Relaxed point defects in Sc2Se3 (Fddd)

Each is one defect in a periodic cell, named by the atoms that it adds and removes. Nearby atoms may have rearranged, and its site needn't be the most stable one. Unless it was free, the lattice is the bulk crystal's, which may come from another functional.

One interstitial C atom (CSc24Se36, charge +2), relaxed in r2SCAN:
61
Lattice="0 -10.8794 0 0 -5.4397 11.5431 -11.5876 -5.4397 0" pbc="T T T"
Sc -6.769 -9.617 0.783
Sc -10.685 -15 0.931
Se -10.664 -12.3 0.937
Se -6.827 -12.299 0.89
Se -2.832 -12.316 0.949
Se -6.731 -6.91 0.973
Se -2.972 -6.852 1.015
Se -10.638 -6.824 0.989
Sc -2.839 -4.138 0.955
Sc -4.794 -12.367 2.697
Se -8.75 -14.979 2.843
Sc -8.792 -12.364 2.763
Sc -8.692 -6.73 2.818
Sc -0.955 -12.285 2.898
Se -8.499 -9.635 2.863
Se -5.002 -9.632 2.86
Se -0.98 -9.572 2.866
Sc -1.003 -6.85 2.866
Sc -4.855 -6.718 2.889
Se -4.801 -4.103 2.854
Se -0.965 -4.128 2.885
C -6.754 -10.19 3.619
Se -6.758 -11.949 4.549
Se -10.575 -17.696 4.728
Se -10.658 -12.303 4.723
Se -2.984 -12.284 4.692
Sc -10.675 -14.988 4.782
Se -2.908 -6.795 4.758
Se -6.832 -6.572 4.751
Sc -2.875 -4.092 4.788
Sc -6.621 -9.048 5.368
Se -8.747 -14.947 6.728
Se -4.803 -14.898 6.716
Sc -0.97 -6.825 6.718
Se -1.006 -4.134 6.739
Sc -8.778 -17.614 6.769
Sc -4.707 -12.234 6.796
Se -8.667 -9.466 6.834
Se -0.933 -9.514 6.763
Se -4.718 -9.563 6.934
Se -10.643 -17.674 8.64
Se -6.82 -17.685 8.621
Sc -6.766 -14.954 8.572
Sc -2.895 -15.014 8.645
Sc -10.618 -14.944 8.646
Se -10.642 -12.242 8.613
Se -6.694 -12.236 8.601
Sc -10.666 -9.531 8.636
Se -2.884 -12.28 8.683
Sc -2.798 -9.548 8.73
Se -2.846 -6.834 8.652
Sc -6.748 -9.521 8.818
Sc -8.736 -17.701 10.525
Se -8.662 -14.995 10.495
Se -4.866 -14.981 10.483
Se -0.962 -15.018 10.537
Se -8.765 -9.518 10.543
Sc -0.93 -6.826 10.539
Sc -4.831 -12.28 10.568
Se -4.754 -9.589 10.594
Se -0.921 -9.519 10.589

One interstitial C atom (CSc24Se36, charge +4), relaxed in r2SCAN:
61
Lattice="0 -10.8794 0 0 -5.4397 11.5431 -11.5876 -5.4397 0" pbc="T T T"
Se -6.712 -12.575 0.934
Sc -6.735 -9.401 0.903
C -5.664 -3.26 0.888
Sc -10.616 -14.957 0.977
Se -10.483 -12.267 1.043
Se -2.824 -12.25 1.015
Se -10.633 -6.779 0.99
Se -6.706 -6.822 1.002
Se -2.92 -6.712 1.002
Sc -2.701 -4.043 0.956
Se -5.146 -3.956 2.548
Se -8.566 -9.611 2.806
Se -4.833 -9.513 2.837
Sc -0.949 -6.79 2.849
Se -8.697 -14.989 2.892
Sc -0.918 -12.188 2.897
Se -0.92 -9.486 2.895
Sc -4.784 -6.915 2.915
Sc -8.722 -6.835 2.869
Se -1.019 -4.049 2.935
Sc -4.684 -12.093 2.971
Sc -8.723 -12.32 3.065
Se -6.76 -6.816 4.724
Se -10.58 -17.668 4.769
Sc -10.593 -14.979 4.786
Se -10.661 -12.268 4.795
Se -2.895 -12.261 4.819
Se -6.641 -12.191 4.774
Sc -6.754 -9.519 4.798
Se -2.869 -6.669 4.767
Sc -2.717 -4.027 5.01
Sc -8.673 -17.647 6.693
Se -8.696 -9.477 6.699
Se -0.89 -9.473 6.731
Se -8.7 -14.952 6.761
Se -4.735 -14.897 6.763
Sc -4.822 -12.195 6.821
Se -4.867 -9.504 6.834
Sc -0.934 -6.782 6.76
Se -0.947 -4.071 6.819
Sc -2.755 -9.449 8.458
Se -10.627 -17.662 8.584
Se -6.802 -17.672 8.632
Sc -6.751 -14.953 8.594
Sc -6.894 -9.483 8.571
Sc -10.566 -14.928 8.673
Sc -2.867 -14.934 8.73
Se -10.629 -12.232 8.658
Se -6.709 -12.201 8.724
Sc -10.61 -9.521 8.655
Se -2.859 -6.786 8.674
Se -2.947 -12.143 8.755
Sc -8.8 -17.706 10.433
Se -8.724 -9.501 10.524
Se -1.021 -9.477 10.502
Se -8.618 -15.041 10.558
Se -4.856 -14.973 10.556
Se -0.912 -14.954 10.556
Sc -4.819 -12.335 10.625
Sc -0.933 -6.765 10.574
Se -5.063 -9.442 10.82

One interstitial C atom (CSc24Se36), relaxed in r2SCAN:
61
Lattice="0 -10.8794 0 0 -5.4397 11.5431 -11.5876 -5.4397 0" pbc="T T T"
Sc -10.651 -14.954 0.927
Se -6.911 -12.383 0.883
Se -2.818 -12.293 0.915
Sc -2.874 -4.127 0.919
Se -10.66 -12.254 0.956
Se -6.711 -6.985 1.037
Se -10.67 -6.754 0.974
Se -2.974 -6.812 1.018
Sc -6.686 -9.747 1.316
Sc -4.779 -12.367 2.619
Sc -8.805 -12.252 2.814
Sc -8.724 -6.795 2.816
Se -8.759 -14.932 2.87
Sc -0.966 -12.263 2.899
Se -8.848 -9.462 2.881
Se -0.933 -9.535 2.868
Sc -1.004 -6.813 2.862
Sc -4.88 -6.746 2.941
Se -4.803 -4.118 2.851
Se -1.017 -4.101 2.869
C -6.019 -10.655 3.219
Se -4.461 -9.459 3.271
Se -6.612 -12.001 4.597
Se -2.965 -12.293 4.701
Se -10.613 -17.63 4.752
Sc -10.648 -14.95 4.806
Se -10.659 -12.259 4.75
Sc -6.885 -9.324 4.774
Se -6.852 -6.697 4.762
Se -2.862 -6.748 4.781
Sc -2.907 -4.071 4.798
Sc -8.729 -17.654 6.742
Sc -0.973 -6.798 6.73
Se -8.724 -14.962 6.759
Se -4.822 -14.895 6.757
Sc -4.753 -12.219 6.785
Se -8.681 -9.475 6.772
Se -4.905 -9.541 6.796
Se -0.939 -9.487 6.775
Se -1.041 -4.111 6.768
Se -10.643 -17.675 8.61
Se -6.815 -17.686 8.631
Se -6.727 -12.252 8.615
Se -10.652 -12.237 8.623
Sc -10.652 -9.507 8.604
Sc -2.925 -9.515 8.621
Se -2.869 -6.808 8.642
Sc -10.592 -14.956 8.688
Sc -6.78 -14.972 8.681
Sc -2.943 -14.981 8.699
Se -2.928 -12.25 8.684
Sc -6.778 -9.528 8.691
Sc -8.736 -17.664 10.522
Se -0.95 -14.994 10.521
Se -8.775 -9.508 10.506
Se -1.005 -9.502 10.511
Sc -0.94 -6.808 10.528
Se -8.658 -15.003 10.564
Se -4.884 -14.973 10.583
Sc -4.873 -12.293 10.595
Se -4.807 -9.584 10.559

One interstitial C atom (CSc24Se36, charge +1, atomic moments summing to 0.7 μB), loosely relaxed in r2SCAN:
61
Lattice="0 -10.8794 0 0 -5.4397 11.5431 -11.5876 -5.4397 0" pbc="T T T"
Sc -10.663 -14.963 0.925
Se -6.899 -12.382 0.893
Se -10.673 -12.26 0.948
Se -2.819 -12.288 0.913
Sc -2.86 -4.137 0.901
Se -6.71 -6.982 1.037
Se -10.67 -6.766 0.968
Se -2.967 -6.813 1.004
Sc -6.694 -9.73 1.261
Sc -4.765 -12.42 2.577
Sc -8.83 -12.268 2.802
Sc -8.73 -6.785 2.811
Se -8.762 -14.936 2.865
Sc -0.955 -12.258 2.9
Se -8.797 -9.473 2.912
Se -0.953 -9.532 2.871
Sc -1.005 -6.809 2.859
Sc -4.857 -6.722 2.908
Se -4.808 -4.113 2.852
Se -1.015 -4.093 2.868
C -5.999 -10.594 3.204
Se -4.439 -9.479 3.353
Se -6.586 -11.96 4.545
Se -10.665 -12.266 4.746
Se -2.982 -12.298 4.674
Se -10.609 -17.642 4.756
Sc -10.653 -14.957 4.803
Se -2.882 -6.758 4.77
Se -6.833 -6.71 4.754
Sc -2.896 -4.077 4.809
Sc -6.916 -9.298 4.899
Se -4.825 -14.899 6.749
Sc -0.976 -6.805 6.729
Sc -8.743 -17.634 6.752
Se -8.723 -14.961 6.757
Sc -4.748 -12.229 6.791
Se -8.7 -9.48 6.788
Se -4.915 -9.542 6.806
Se -0.938 -9.494 6.77
Se -1.038 -4.113 6.766
Se -10.646 -17.671 8.612
Se -6.821 -17.685 8.632
Se -10.65 -12.231 8.615
Se -6.727 -12.25 8.61
Sc -10.674 -9.505 8.632
Sc -2.91 -9.51 8.623
Se -2.875 -6.808 8.636
Sc -6.778 -14.975 8.681
Sc -2.946 -14.984 8.689
Sc -10.595 -14.948 8.686
Se -2.923 -12.247 8.679
Sc -6.787 -9.528 8.72
Sc -8.738 -17.667 10.522
Se -0.97 -14.997 10.534
Se -8.782 -9.51 10.517
Se -0.998 -9.501 10.521
Sc -0.936 -6.81 10.515
Se -8.655 -15.006 10.566
Se -4.881 -14.977 10.585
Sc -4.871 -12.295 10.583
Se -4.802 -9.587 10.553

One interstitial C atom (CSc24Se36, charge +3, atomic moments summing to 0.7 μB), loosely relaxed in r2SCAN:
61
Lattice="0 -10.8794 0 0 -5.4397 11.5431 -11.5876 -5.4397 0" pbc="T T T"
Sc -6.774 -9.592 0.732
Sc -10.7 -15 0.928
Se -10.675 -12.288 0.928
Se -6.837 -12.278 0.908
Se -2.83 -12.31 0.945
Se -6.728 -6.902 0.964
Se -10.632 -6.821 0.992
Se -2.985 -6.848 1.018
Sc -2.827 -4.141 0.951
Sc -4.755 -12.399 2.674
Sc -8.838 -12.392 2.755
Sc -8.688 -6.702 2.805
Se -8.747 -14.971 2.851
Sc -0.949 -12.281 2.902
Se -5.005 -9.63 2.901
Se -0.987 -9.567 2.869
Sc -1.015 -6.847 2.865
Sc -4.858 -6.697 2.887
Se -4.807 -4.097 2.856
Se -0.962 -4.123 2.884
Se -8.459 -9.623 2.951
C -6.724 -10.248 3.571
Se -6.765 -11.931 4.549
Se -10.563 -17.7 4.72
Se -10.669 -12.305 4.722
Se -2.982 -12.289 4.692
Sc -10.69 -14.989 4.788
Se -2.917 -6.802 4.755
Se -6.829 -6.588 4.753
Sc -2.867 -4.097 4.789
Sc -6.645 -9.042 5.385
Se -8.745 -14.949 6.732
Se -4.794 -14.901 6.726
Sc -0.975 -6.828 6.718
Se -1.007 -4.135 6.741
Sc -8.796 -17.607 6.776
Sc -4.669 -12.244 6.821
Se -8.664 -9.476 6.819
Se -0.94 -9.521 6.762
Se -4.729 -9.56 6.9
Se -10.647 -17.676 8.643
Se -6.822 -17.692 8.611
Sc -6.765 -14.962 8.565
Sc -10.63 -14.94 8.644
Se -10.639 -12.242 8.61
Se -6.688 -12.242 8.588
Sc -10.67 -9.532 8.636
Sc -2.887 -15.021 8.651
Se -2.864 -12.283 8.695
Sc -2.8 -9.543 8.721
Se -2.851 -6.838 8.653
Sc -6.749 -9.533 8.831
Sc -8.73 -17.708 10.52
Se -8.672 -14.992 10.505
Se -4.863 -14.977 10.504
Se -0.96 -15.011 10.538
Se -8.77 -9.523 10.544
Sc -0.923 -6.823 10.532
Sc -4.823 -12.269 10.562
Se -4.75 -9.581 10.585
Se -0.928 -9.513 10.586
